Relaxed point defects in Ga2SbP (I-42d)

Each is one defect in a periodic cell, named by the atoms that it adds and removes. Nearby atoms may have rearranged, and its site needn't be the most stable one. Unless it was free, the lattice is the bulk crystal's, which may come from another functional.

Cl in place of one Sb atom (ClGa24P12Sb11, charge -1, atomic moments summing to 0.6 μB), relaxed in r2SCAN:
48
Lattice="2.8977 -8.693 -5.7469 2.8977 8.693 -5.7469 8.693 -2.8977 5.7469" pbc="T T T"
Sb 5.823 -2.834 -8.671
Ga 4.373 -4.513 -7.177
Ga 7.291 -1.195 -7.192
Ga 4.416 1.268 -7.226
P 5.825 -5.791 -5.804
P 5.827 0.013 -5.753
Sb 2.927 2.9 -5.763
Sb 2.902 -2.891 -5.709
Sb 8.693 -2.889 -5.742
P 11.532 0.114 -5.673
Cl 13.416 -2.682 -5.539
Ga 4.633 -7.745 -4.813
Ga 4.597 4.37 -4.354
Ga 7.028 -4.373 -4.319
Ga 4.591 -1.435 -4.31
Ga 10.334 -1.423 -4.295
Ga 7.067 1.475 -4.326
Ga 12.583 -4.458 -4.175
Sb 3.043 -5.977 -3.077
P 5.854 -8.737 -2.905
Sb 8.703 -5.798 -2.858
P 5.815 -2.904 -2.885
P 5.845 2.943 -2.905
Sb 8.735 5.743 -2.877
P 11.516 -2.873 -2.795
Sb 2.947 0.005 -2.838
Sb 8.705 0.045 -2.84
Ga 9.873 -9.742 -1.531
Ga 4.317 -4.196 -1.526
Ga 4.382 1.733 -1.505
Ga 7.205 -7.451 -1.445
Ga 10.11 -4.129 -1.366
Ga 7.243 -1.658 -1.42
Ga 10.227 1.727 -1.446
Ga 7.245 4.149 -1.413
Ga 1.489 -1.192 -0.916
Sb 5.824 -5.757 -0.007
P 2.951 -2.911 -0.025
P 8.68 -2.885 0.042
Sb 5.769 0.004 -0.019
P 8.657 2.838 -0.006
Ga 7.554 -4.411 1.498
Ga 4.188 -1.53 1.451
Ga 9.978 -1.47 1.462
Ga 7.435 1.393 1.459
Ga 9.964 -7.212 1.6
P 8.715 -0.024 2.922
P 8.851 -5.641 3.056

Cl in place of one Sb atom (ClGa24P12Sb11, charge +1, atomic moments summing to 0.5 μB), loosely relaxed in r2SCAN:
48
Lattice="2.8977 -8.693 -5.7469 2.8977 8.693 -5.7469 8.693 -2.8977 5.7469" pbc="T T T"
Sb 5.842 -2.882 -8.622
Sb 5.766 2.911 -8.617
Ga 4.344 -4.536 -7.186
Ga 7.255 -1.211 -7.163
Ga 4.354 1.233 -7.162
P 5.8 -5.793 -5.78
Sb 2.908 -2.882 -5.75
Sb 8.694 -2.895 -5.746
P 5.802 0.008 -5.739
P 11.583 0.008 -5.738
Sb 2.903 2.899 -5.74
P 5.824 5.777 -5.729
Cl 2.91 -8.547 -5.631
Ga 4.608 -7.149 -4.254
Ga 7.024 -4.345 -4.303
Ga 4.566 -1.443 -4.304
Ga 10.347 -1.438 -4.306
Ga 7.037 1.455 -4.3
Ga 4.579 4.33 -4.311
Ga 12.757 -4.444 -4.215
P 5.791 -8.707 -2.9
Sb 8.702 -5.789 -2.884
P 5.797 -2.89 -2.877
P 11.608 -2.875 -2.885
Sb 2.899 0.004 -2.859
Sb 8.702 0.01 -2.863
P 5.807 2.901 -2.869
Ga 10.079 -9.844 -1.464
Ga 7.247 -7.448 -1.455
Ga 4.373 -4.136 -1.442
Ga 10.152 -4.129 -1.445
Ga 1.547 -1.727 -1.45
Ga 7.253 -1.666 -1.438
Ga 4.366 1.662 -1.44
Ga 10.166 1.668 -1.434
Ga 7.24 4.146 -1.434
Sb 5.807 -5.804 -0.003
P 8.707 -2.891 -0.011
Sb 5.808 0.001 -0.009
P 8.709 2.906 -0.022
Ga 9.928 -7.216 1.422
Ga 7.487 -4.347 1.426
Ga 9.93 -1.454 1.441
Ga 4.166 -1.447 1.437
Ga 7.467 1.449 1.444
P 8.713 -5.774 2.895
Sb 5.834 -2.91 2.886
P 8.711 -0.004 2.885

Cl in place of one Sb atom (ClGa24P12Sb11, charge +2), relaxed in HSE06:
48
Lattice="2.8977 -8.693 -5.7469 2.8977 8.693 -5.7469 8.693 -2.8977 5.7469" pbc="T T T"
Sb 5.852 -2.882 -8.619
Sb 5.761 2.9 -8.605
Ga 4.344 -4.518 -7.18
Ga 7.247 -1.212 -7.158
Ga 4.351 1.23 -7.151
P 5.798 -5.785 -5.782
Cl 2.915 -8.558 -5.68
Sb 2.906 -2.875 -5.745
Sb 8.681 -2.891 -5.745
P 5.798 0.007 -5.729
P 11.575 0.016 -5.722
Sb 2.905 2.894 -5.733
Sb 8.703 2.897 -5.727
P 5.837 5.779 -5.704
Ga 4.608 -7.134 -4.25
Ga 7.029 -4.34 -4.302
Ga 4.562 -1.45 -4.298
Ga 10.327 -1.447 -4.31
Ga 7.045 1.448 -4.294
Ga 4.565 4.32 -4.306
Ga 12.723 -4.475 -4.182
P 5.782 -8.701 -2.898
Sb 8.7 -5.78 -2.881
P 5.802 -2.89 -2.872
P 11.604 -2.866 -2.885
Sb 8.705 0.007 -2.867
Sb 2.914 0.052 -2.869
P 5.809 2.899 -2.869
P 11.586 2.91 -2.855
Sb 8.717 5.756 -2.854
Ga 1.653 -1.802 -1.571
Ga 10.033 -9.82 -1.516
Ga 7.236 -7.425 -1.457
Ga 4.383 -4.151 -1.448
Ga 10.152 -4.137 -1.443
Ga 7.257 -1.654 -1.441
Ga 10.161 1.636 -1.424
Ga 4.384 1.668 -1.418
Ga 7.22 4.145 -1.416
P 8.71 -2.891 -0.019
Sb 5.825 0.009 -0.004
P 8.705 2.898 -0.027
Ga 9.948 -7.218 1.431
Ga 7.486 -4.329 1.418
Ga 9.924 -1.45 1.429
Ga 4.189 -1.423 1.45
Ga 7.452 1.456 1.455
P 8.721 0 2.889

Cl in place of one Sb atom (ClGa24P12Sb11, charge +1, atomic moments summing to 0.5 μB), relaxed in HSE06:
48
Lattice="2.8977 -8.693 -5.7469 2.8977 8.693 -5.7469 8.693 -2.8977 5.7469" pbc="T T T"
Sb 5.874 -2.881 -8.671
Sb 5.764 2.943 -8.586
Ga 4.357 -4.509 -7.206
Ga 7.255 -1.214 -7.184
Ga 4.363 1.237 -7.157
P 5.806 -5.787 -5.803
Sb 8.693 -2.897 -5.764
P 11.568 0.01 -5.751
Sb 2.917 -2.886 -5.746
P 5.803 -0.009 -5.742
Sb 2.909 2.891 -5.732
Cl 14.233 -2.447 -5.522
Ga 7.038 -4.342 -4.319
Ga 4.551 -1.441 -4.284
Ga 10.337 -1.45 -4.32
Ga 7.055 1.439 -4.312
Ga 4.62 4.312 -4.337
Ga 4.608 -7.081 -4.226
Ga 12.716 -4.472 -4.199
P 5.788 -8.701 -2.929
Sb 8.711 -5.79 -2.901
P 5.815 -2.896 -2.881
P 11.6 -2.874 -2.879
Sb 8.705 -0.007 -2.874
P 5.818 2.88 -2.871
Sb 2.874 -0.038 -2.822
Ga 10.064 -9.839 -1.475
Ga 7.24 -7.435 -1.471
Ga 4.361 1.629 -1.462
Ga 10.193 1.638 -1.468
Ga 4.403 -4.143 -1.435
Ga 10.152 -4.147 -1.437
Ga 7.266 -1.668 -1.438
Ga 7.242 4.141 -1.441
Ga 1.438 -1.696 -1.318
Sb 5.822 -5.811 0.001
P 2.981 -2.941 0.016
P 8.716 -2.902 -0.008
Sb 5.821 0.001 -0.012
P 8.719 2.883 -0.049
Ga 9.932 -7.225 1.412
Ga 7.509 -4.377 1.427
Ga 4.196 -1.462 1.437
Ga 7.469 1.439 1.437
Ga 9.962 -1.483 1.454
P 8.74 -5.798 2.877
Sb 5.86 -2.937 2.886
P 8.727 -0.013 2.884

Cl in place of one Sb atom (ClGa24P12Sb11), relaxed in HSE06:
48
Lattice="2.8977 -8.693 -5.7469 2.8977 8.693 -5.7469 8.693 -2.8977 5.7469" pbc="T T T"
Sb 5.813 -2.849 -8.658
Ga 4.366 -4.53 -7.186
Ga 7.275 -1.221 -7.189
Ga 4.415 1.272 -7.23
P 5.833 -5.811 -5.818
P 5.83 0.018 -5.759
Sb 2.936 2.911 -5.776
Sb 2.909 -2.899 -5.721
Sb 8.684 -2.894 -5.734
Cl 13.573 -2.817 -5.646
P 11.561 0.112 -5.646
Ga 4.737 -7.754 -4.818
Ga 7.04 -4.389 -4.311
Ga 4.607 -1.46 -4.337
Ga 10.321 -1.423 -4.29
Ga 7.083 1.464 -4.322
Ga 4.576 4.368 -4.339
Ga 12.599 -4.456 -4.188
Sb 3.042 -6.008 -3.106
P 5.85 -8.75 -2.891
Sb 8.71 -5.807 -2.859
P 5.821 -2.912 -2.891
Sb 2.989 0.06 -2.925
P 5.866 2.953 -2.914
Sb 8.74 5.748 -2.865
P 11.534 -2.871 -2.816
Sb 8.72 0.051 -2.831
Ga 4.335 -4.239 -1.561
Ga 9.894 -9.758 -1.5
Ga 4.418 1.735 -1.515
Ga 7.216 -7.431 -1.429
Ga 10.126 -4.14 -1.385
Ga 7.249 -1.649 -1.429
Ga 10.244 1.738 -1.448
Ga 7.25 4.156 -1.404
Ga 1.767 -1.12 -0.929
Sb 5.83 -5.746 0.015
P 2.974 -2.94 -0.021
P 8.686 -2.894 0.023
Sb 5.763 -0.004 -0.018
P 8.661 2.831 -0.006
Ga 9.96 -1.445 1.422
Ga 7.566 -4.391 1.517
Ga 4.203 -1.537 1.463
Ga 7.424 1.39 1.453
Ga 10.005 -7.185 1.616
P 8.707 -0.033 2.917
P 8.884 -5.598 3.092

Cl in place of one Sb atom (ClGa24P12Sb11, charge -1, atomic moments summing to 0.6 μB), relaxed in HSE06:
48
Lattice="2.8977 -8.693 -5.7469 2.8977 8.693 -5.7469 8.693 -2.8977 5.7469" pbc="T T T"
Sb 5.824 -2.833 -8.675
Ga 4.378 -4.504 -7.174
Ga 7.294 -1.201 -7.198
Ga 4.415 1.286 -7.23
P 5.828 -5.783 -5.798
P 5.826 0.016 -5.762
Sb 2.927 2.902 -5.756
Sb 2.903 -2.892 -5.698
Sb 8.69 -2.882 -5.739
P 11.549 0.114 -5.67
Cl 13.413 -2.701 -5.557
Ga 4.63 -7.738 -4.799
Ga 4.596 4.377 -4.356
Ga 7.038 -4.367 -4.318
Ga 4.585 -1.426 -4.309
Ga 10.328 -1.418 -4.3
Ga 7.074 1.468 -4.325
Ga 12.586 -4.458 -4.179
Sb 3.045 -5.977 -3.089
P 5.863 -8.724 -2.888
Sb 8.704 -5.799 -2.855
P 5.81 -2.904 -2.885
P 5.849 2.944 -2.907
P 11.517 -2.87 -2.799
Sb 2.946 0.001 -2.834
Sb 8.705 0.037 -2.837
Ga 9.872 -9.754 -1.534
Ga 4.311 -4.212 -1.535
Ga 4.382 1.735 -1.501
Ga 10.233 1.714 -1.455
Ga 7.214 -7.441 -1.428
Ga 10.116 -4.138 -1.365
Ga 7.237 -1.651 -1.417
Ga 7.247 4.159 -1.412
Ga 1.49 -1.195 -0.913
Sb 5.817 -5.753 -0.005
P 2.955 -2.915 -0.037
P 8.677 -2.891 0.042
Sb 5.753 0.004 -0.01
P 8.658 2.829 -0.01
Ga 7.545 -4.419 1.5
Ga 4.171 -1.528 1.455
Ga 9.982 -1.472 1.464
Ga 7.423 1.391 1.458
Ga 9.975 -7.213 1.605
Sb 5.833 -2.949 2.858
P 8.714 -0.023 2.924
P 8.854 -5.651 3.045

Cl in place of one Sb atom (ClGa24P12Sb11, charge -2), relaxed in HSE06:
48
Lattice="2.8977 -8.693 -5.7469 2.8977 8.693 -5.7469 8.693 -2.8977 5.7469" pbc="T T T"
Sb 5.859 -2.81 -8.709
Ga 4.41 -4.46 -7.18
Ga 7.318 -1.19 -7.197
Ga 4.423 1.298 -7.236
P 5.844 -5.736 -5.799
P 5.816 0.007 -5.759
Sb 2.916 -2.879 -5.685
Sb 8.717 -2.867 -5.742
Sb 2.939 2.897 -5.738
Cl 13.313 -2.523 -5.431
Ga 4.607 -7.74 -4.802
Ga 4.643 4.38 -4.376
Ga 7.049 -4.333 -4.335
Ga 4.542 -1.379 -4.252
Ga 10.351 -1.409 -4.311
Ga 7.074 1.457 -4.332
Ga 12.628 -4.444 -4.214
Sb 3.074 -5.966 -3.078
P 5.903 -8.723 -2.875
Sb 8.712 -5.781 -2.867
P 5.812 -2.89 -2.884
P 5.847 2.927 -2.906
P 11.527 -2.872 -2.803
Sb 8.7 0.014 -2.848
Sb 2.857 -0.06 -2.704
Ga 9.889 -9.763 -1.573
Ga 4.306 -4.19 -1.52
Ga 4.357 1.726 -1.496
Ga 10.249 1.681 -1.489
Ga 7.227 -7.437 -1.438
Ga 10.131 -4.135 -1.365
Ga 7.228 -1.648 -1.405
Ga 7.254 4.155 -1.424
Ga 1.164 -1.296 -0.801
P 2.96 -2.895 -0.054
P 8.652 -8.588 0.026
Sb 5.809 -5.762 -0.024
P 8.684 -2.895 0.041
Sb 5.755 0.017 0.015
P 8.691 2.834 -0.039
Ga 7.559 -4.47 1.464
Ga 4.18 -1.548 1.465
Ga 10.01 -1.498 1.497
Ga 7.451 1.414 1.451
Ga 9.979 -7.277 1.554
Sb 5.871 -2.985 2.848
P 8.74 -0.003 2.918
P 8.859 -5.748 2.95

Cl in place of one Sb atom (ClGa24P12Sb11, charge -3, atomic moments summing to 0.5 μB), relaxed in HSE06:
48
Lattice="2.8977 -8.693 -5.7469 2.8977 8.693 -5.7469 8.693 -2.8977 5.7469" pbc="T T T"
Sb 5.871 -2.945 -8.57
P 8.775 -0.05 -8.462
Ga 4.337 -4.566 -7.151
Ga 4.354 1.248 -7.203
Ga 7.309 -1.308 -7.086
P 5.661 -5.922 -5.692
P 5.782 -0.026 -5.711
P 11.599 0.042 -5.66
Sb 2.915 2.879 -5.701
Sb 8.693 2.917 -5.712
P 5.806 5.716 -5.685
Sb 8.713 -2.978 -5.643
Ga 13.604 -4.222 -4.724
Ga 4.293 -7.882 -4.433
Ga 6.927 -4.44 -4.308
Ga 10.449 -1.552 -4.253
Ga 7.07 1.385 -4.282
Ga 4.466 -1.394 -4.213
Ga 4.622 4.275 -4.218
P 11.797 -2.997 -2.969
Sb 2.99 -5.9 -2.949
Sb 8.68 -5.781 -2.856
P 5.755 -2.911 -2.859
Sb 8.734 -0.089 -2.862
P 5.835 2.81 -2.819
P 11.615 2.897 -2.814
Sb 2.717 -0.108 -2.673
Ga 9.839 -9.549 -1.764
Ga 10.217 -4.073 -1.506
Ga 4.3 -4.187 -1.443
Ga 7.205 -1.676 -1.397
Ga 4.246 1.647 -1.427
Ga 10.134 1.63 -1.447
Ga 7.27 4.133 -1.422
Ga 7.266 -7.456 -1.342
Ga 1.046 -1.703 -0.838
P 8.821 3.014 -0.054
Sb 11.579 -5.769 0.016
P 8.703 -2.909 0.005
Sb 5.748 0.029 0.015
Ga 7.466 1.649 1.278
Ga 9.991 -7.232 1.541
Ga 7.496 -4.364 1.487
Ga 4.079 -1.462 1.462
Ga 9.916 -1.455 1.503
P 8.636 0.214 2.708
Sb 5.759 -2.884 2.829
Cl 8.659 -2.052 4.725

Cl in place of one Sb atom (ClGa24P12Sb11, charge -4), loosely relaxed in HSE06:
48
Lattice="2.8977 -8.693 -5.7469 2.8977 8.693 -5.7469 8.693 -2.8977 5.7469" pbc="T T T"
Sb 5.844 -2.907 -8.638
P 8.75 -0.071 -8.48
Ga 4.364 -4.535 -7.183
Ga 4.339 1.244 -7.204
Ga 7.298 -1.341 -7.1
P 5.663 -5.918 -5.718
P 5.792 -0.034 -5.722
Sb 2.915 2.889 -5.705
Sb 8.727 2.877 -5.714
P 5.869 5.634 -5.717
Sb 8.709 -2.986 -5.635
P 11.617 0.009 -5.639
Ga 13.618 -3.927 -4.686
Ga 4.314 -7.961 -4.545
Ga 6.929 -4.458 -4.308
Ga 7.067 1.383 -4.283
Ga 10.426 -1.558 -4.217
Ga 4.476 -1.401 -4.235
Ga 4.622 4.283 -4.222
Sb 2.992 -5.953 -3.003
P 11.7 -3.009 -2.881
P 5.755 -2.926 -2.866
Sb 8.628 5.819 -2.892
Sb 8.672 -5.805 -2.841
Sb 8.729 -0.063 -2.837
P 5.838 2.82 -2.824
P 11.647 2.934 -2.778
Sb 2.755 -0.106 -2.706
Ga 9.843 -9.541 -1.762
Ga 4.331 -4.268 -1.468
Ga 10.144 -4.064 -1.439
Ga 7.186 -1.671 -1.392
Ga 4.254 1.652 -1.444
Ga 10.146 1.678 -1.425
Ga 7.271 4.118 -1.4
Ga 7.277 -7.518 -1.345
Ga 1.153 -1.63 -0.738
Sb 11.566 -5.78 0.017
Sb 5.727 0.027 0.025
P 8.828 3.044 -0.024
P 8.649 -2.903 0.053
Ga 7.468 1.66 1.26
Ga 4.055 -1.493 1.443
Ga 7.473 -4.373 1.535
Ga 9.92 -1.449 1.502
Ga 9.974 -7.225 1.57
P 8.635 0.232 2.701
Cl 8.681 -2.099 4.587

Mn in place of one Ga atom (Ga23MnP12Sb12, charge +4, atomic moments summing to 3.8 μB), relaxed in r2SCAN:
48
Lattice="2.8977 -8.693 -5.7469 2.8977 8.693 -5.7469 8.693 -2.8977 5.7469" pbc="T T T"
Sb 5.784 2.87 -8.655
Sb 5.802 -2.886 -8.639
P 8.699 -0.084 -8.552
Ga 4.308 -4.531 -7.241
Ga 4.343 1.201 -7.198
Ga 7.22 -1.28 -7.147
P 5.752 -5.761 -5.814
Sb 2.91 -8.632 -5.68
Sb 8.706 -2.928 -5.716
P 5.798 -0.001 -5.737
P 11.591 0.008 -5.71
Sb 2.91 2.889 -5.747
Mn 4.735 -7.239 -4.271
Ga 6.98 -4.378 -4.323
Ga 12.807 -4.334 -4.307
Ga 4.555 -1.453 -4.328
Ga 10.363 -1.466 -4.306
Ga 7.008 1.459 -4.327
Ga 4.565 4.348 -4.333
Sb 8.669 -5.807 -2.874
P 5.793 -2.909 -2.878
P 11.583 -2.915 -2.853
Sb 2.899 0.015 -2.892
Sb 8.702 0.014 -2.868
P 5.802 2.904 -2.88
P 11.606 2.924 -2.824
Ga 4.336 -4.138 -1.467
Ga 10.11 -4.142 -1.451
Ga 7.228 -1.669 -1.46
Ga 4.327 1.683 -1.476
Ga 7.242 4.119 -1.453
Ga 10.144 -9.88 -1.431
Ga 7.242 -7.493 -1.436
Ga 1.478 -1.628 -1.422
Ga 10.136 1.681 -1.441
Sb 5.807 -5.794 0.009
Sb 11.583 -5.795 0.009
P 2.905 -2.899 -0.002
P 8.68 -2.895 -0.007
Sb 5.791 0.021 -0.015
P 8.694 2.912 0
Ga 9.907 -7.213 1.438
Ga 7.472 -4.347 1.434
Ga 4.125 -1.442 1.408
Ga 9.898 -1.446 1.406
Ga 7.456 1.451 1.413
Sb 5.81 -2.882 2.894
P 8.684 0.004 2.858

Mn in place of one Ga atom (Ga23MnP12Sb12, charge +2, atomic moments summing to 2.6 μB), relaxed in r2SCAN:
48
Lattice="2.8977 -8.693 -5.7469 2.8977 8.693 -5.7469 8.693 -2.8977 5.7469" pbc="T T T"
Sb 5.8 -2.89 -8.641
P 8.688 -0.068 -8.564
Ga 4.308 -4.537 -7.231
Ga 4.328 1.213 -7.193
Ga 7.224 -1.276 -7.144
P 5.747 -5.785 -5.794
P 5.794 0.007 -5.754
Sb 2.903 -8.645 -5.692
Sb 2.9 -2.894 -5.745
Sb 8.693 -2.937 -5.712
P 11.591 0.004 -5.735
Sb 2.911 2.905 -5.745
Sb 8.692 2.902 -5.732
P 5.798 5.788 -5.741
Mn 4.696 -7.237 -4.262
Ga 6.977 -4.372 -4.302
Ga 12.8 -4.343 -4.307
Ga 4.561 -1.442 -4.319
Ga 10.346 -1.442 -4.307
Ga 7.021 1.448 -4.312
Ga 4.573 4.339 -4.309
Sb 2.883 -5.811 -2.909
Sb 8.686 -5.81 -2.888
P 5.791 -2.895 -2.879
P 11.579 -2.908 -2.876
Sb 2.891 0.008 -2.892
Sb 8.696 0.011 -2.874
P 5.799 2.893 -2.874
Ga 4.353 -4.133 -1.454
Ga 10.12 -4.134 -1.451
Ga 4.334 1.667 -1.466
Ga 10.142 -9.882 -1.44
Ga 7.235 -7.462 -1.436
Ga 7.236 -1.651 -1.445
Ga 1.483 -1.643 -1.417
Ga 10.15 1.666 -1.44
Ga 7.238 4.129 -1.441
P 8.687 -2.897 -0.023
Sb 5.789 0.019 -0.006
P 8.702 2.897 -0.019
Ga 9.905 -7.216 1.425
Ga 7.481 -4.337 1.426
Ga 9.916 -1.458 1.413
Ga 4.133 -1.437 1.413
Ga 7.463 1.458 1.416
P 8.692 -0.006 2.848
P 8.705 -5.769 2.904
Sb 5.811 -2.896 2.888

Mn in place of one Ga atom (Ga23MnP12Sb12, atomic moments summing to 3.7 μB), loosely relaxed in r2SCAN:
48
Lattice="2.8977 -8.693 -5.7469 2.8977 8.693 -5.7469 8.693 -2.8977 5.7469" pbc="T T T"
Sb 5.796 0.031 -11.46
Sb 5.787 -2.876 -8.642
Sb 5.805 2.871 -8.623
P 8.686 -0.024 -8.528
Ga 4.355 -4.543 -7.22
Ga 4.347 1.218 -7.186
Ga 7.234 -1.266 -7.143
P 5.791 -5.766 -5.78
P 5.773 5.802 -5.753
Sb 8.698 -2.913 -5.72
P 5.781 -0.009 -5.729
P 11.619 -0.012 -5.727
Ga 12.811 -4.331 -4.35
Mn 4.705 -7.26 -4.296
Ga 7.015 -4.358 -4.315
Ga 4.546 -1.457 -4.302
Ga 10.361 -1.447 -4.306
Ga 7.026 1.453 -4.315
Ga 4.552 4.357 -4.317
Sb 8.682 -5.812 -2.866
P 5.786 -2.903 -2.873
P 11.583 -2.906 -2.877
Sb 2.886 0.002 -2.874
Sb 8.686 0 -2.878
P 5.797 2.912 -2.892
P 11.586 2.899 -2.875
Ga 4.338 1.692 -1.467
Ga 10.152 -9.925 -1.447
Ga 7.265 -7.486 -1.406
Ga 4.336 -4.136 -1.439
Ga 10.127 -4.131 -1.449
Ga 7.234 -1.666 -1.439
Ga 1.416 -1.648 -1.427
Ga 10.135 1.663 -1.448
Ga 7.237 4.145 -1.446
Sb 5.799 -5.796 -0.001
Sb 11.587 -5.792 -0.019
P 8.686 -2.896 -0.007
Sb 5.779 0.013 -0.017
Sb 11.591 0.005 -0.013
P 8.684 2.895 -0.018
Ga 9.948 -7.239 1.433
Ga 7.458 -4.348 1.422
Ga 4.102 -1.42 1.425
Ga 9.926 -1.446 1.427
Ga 7.448 1.456 1.422
Sb 5.8 -2.885 2.869
P 8.688 0.012 2.857

Mn in place of one Ga atom (Ga23MnP12Sb12, charge -2, atomic moments summing to 3.8 μB), relaxed in r2SCAN:
48
Lattice="2.8977 -8.693 -5.7469 2.8977 8.693 -5.7469 8.693 -2.8977 5.7469" pbc="T T T"
Sb 5.784 -2.863 -8.652
P 8.68 0.006 -8.565
Ga 4.351 -4.537 -7.209
Ga 7.265 -1.24 -7.165
Ga 4.363 1.279 -7.196
P 5.799 -5.759 -5.827
P 5.792 -0.001 -5.761
Sb 2.903 -8.653 -5.713
Sb 2.893 -2.907 -5.729
Sb 8.702 -2.909 -5.719
Ga 12.814 -4.317 -4.355
Mn 4.71 -7.25 -4.339
Ga 7.001 -4.366 -4.331
Ga 4.558 -1.432 -4.304
Ga 10.374 -1.443 -4.306
Ga 7.04 1.455 -4.338
Ga 4.56 4.366 -4.318
Sb 2.972 -5.854 -2.92
Sb 8.67 -5.814 -2.868
P 5.776 -2.904 -2.877
P 11.593 -2.894 -2.871
Sb 8.68 -0.009 -2.876
P 5.823 2.911 -2.915
Sb 2.885 -0.001 -2.85
Ga 4.366 1.713 -1.454
Ga 10.144 -9.956 -1.427
Ga 7.255 -7.519 -1.403
Ga 4.292 -4.137 -1.447
Ga 10.146 -4.144 -1.441
Ga 1.379 -1.651 -1.404
Ga 7.208 -1.668 -1.418
Ga 10.131 1.675 -1.441
Ga 7.248 4.146 -1.443
P 8.739 -8.704 0.017
Sb 5.8 -5.792 -0.041
P 2.882 -2.874 -0.011
P 8.688 -2.909 -0.014
Sb 5.759 0.002 0.007
Sb 11.565 0.006 0.003
P 8.674 2.887 -0.01
Ga 7.451 -4.361 1.435
Ga 9.912 -1.453 1.447
Ga 7.441 1.444 1.434
Ga 9.954 -7.285 1.513
Ga 4.08 -1.435 1.493
Sb 5.792 -2.891 2.834
P 8.68 -5.8 2.854
P 8.677 0.001 2.871

Mn in place of one Ga atom (Ga23MnP12Sb12, charge -4, atomic moments summing to 2.5 μB), loosely relaxed in r2SCAN:
48
Lattice="2.8977 -8.693 -5.7469 2.8977 8.693 -5.7469 8.693 -2.8977 5.7469" pbc="T T T"
Sb 5.819 -2.783 -8.62
Ga 4.373 -4.553 -7.303
Ga 4.407 1.271 -7.198
Ga 7.465 -1.227 -7.148
P 5.811 -5.812 -6.018
Sb 2.918 -2.943 -5.787
P 5.854 -0.02 -5.787
Sb 2.996 -8.522 -5.63
Sb 8.568 -3.051 -5.552
Ga 12.865 -4.268 -4.376
Ga 4.609 -1.502 -4.375
Ga 10.366 -1.523 -4.422
Ga 7.084 1.469 -4.37
Mn 4.772 -7.025 -4.329
Ga 4.541 4.413 -4.289
Ga 6.224 -5.172 -3.765
Sb 2.932 -0.042 -2.961
P 5.874 2.946 -2.959
P 5.783 -8.498 -2.904
Sb 3.006 -5.818 -2.895
Sb 8.704 -5.771 -2.928
P 5.744 -2.955 -2.86
P 11.614 -2.872 -2.885
Sb 8.73 -0.026 -2.929
Ga 4.394 1.694 -1.582
Ga 10.18 -4.151 -1.47
Ga 7.221 -1.684 -1.472
Ga 10.136 1.693 -1.464
Ga 10.193 -9.918 -1.423
Ga 7.362 -7.513 -1.432
Ga 4.237 -4.055 -1.369
Ga 1.403 -1.556 -1.387
Ga 7.205 4.252 -1.404
Sb 5.846 -5.771 -0.075
P 8.715 -2.902 -0.051
Sb 5.773 0.017 -0.064
P 8.694 2.947 -0.054
P 8.773 -8.693 0.045
P 2.854 -2.798 0.047
Sb 11.594 0.031 -0.019
Ga 7.457 -4.317 1.429
Ga 9.93 -1.445 1.406
Ga 7.45 1.482 1.367
Ga 9.981 -7.249 1.533
Ga 4.087 -1.32 1.508
Sb 5.801 -2.839 2.842
P 8.665 0.014 2.784
P 8.703 -5.743 2.869

Mn in place of one Ga atom (Ga23MnP12Sb12, charge -3, atomic moments summing to 3.1 μB), loosely relaxed in r2SCAN:
48
Lattice="2.8977 -8.693 -5.7469 2.8977 8.693 -5.7469 8.693 -2.8977 5.7469" pbc="T T T"
Sb 5.818 -2.795 -8.639
Ga 4.378 -4.547 -7.308
Ga 4.396 1.274 -7.21
Ga 7.425 -1.256 -7.136
P 5.768 -5.848 -6.013
P 5.847 -0.008 -5.789
Sb 2.91 2.923 -5.761
Sb 2.989 -8.547 -5.629
Sb 8.559 -3.033 -5.539
Ga 12.856 -4.28 -4.387
Ga 4.605 -1.5 -4.382
Ga 10.36 -1.507 -4.419
Ga 7.079 1.471 -4.368
Mn 4.769 -7.049 -4.276
Ga 4.551 4.402 -4.296
Ga 6.226 -5.134 -3.799
Sb 2.935 -0.036 -2.961
Sb 2.952 -5.758 -2.896
Sb 8.702 -5.772 -2.947
P 5.75 -2.947 -2.867
P 11.616 -2.87 -2.898
Sb 8.728 -0.017 -2.927
P 5.874 2.948 -2.95
P 5.837 -8.593 -2.847
Ga 4.391 1.697 -1.578
Ga 10.178 -4.144 -1.487
Ga 7.233 -1.685 -1.477
Ga 10.142 1.687 -1.467
Ga 10.205 -9.915 -1.412
Ga 7.373 -7.491 -1.429
Ga 4.249 -4.045 -1.38
Ga 1.418 -1.552 -1.392
Ga 7.199 4.253 -1.397
Sb 5.836 -5.762 -0.065
Sb 11.613 -5.831 -0.053
P 8.721 -2.898 -0.052
Sb 5.783 0.012 -0.068
P 8.691 2.934 -0.052
P 8.776 -8.684 0.054
P 2.862 -2.803 0.051
Ga 7.451 -4.302 1.422
Ga 9.937 -1.442 1.403
Ga 7.455 1.469 1.369
Ga 9.964 -7.212 1.502
Ga 4.12 -1.356 1.488
P 8.674 0.013 2.793
P 8.701 -5.732 2.876
Sb 5.813 -2.842 2.868
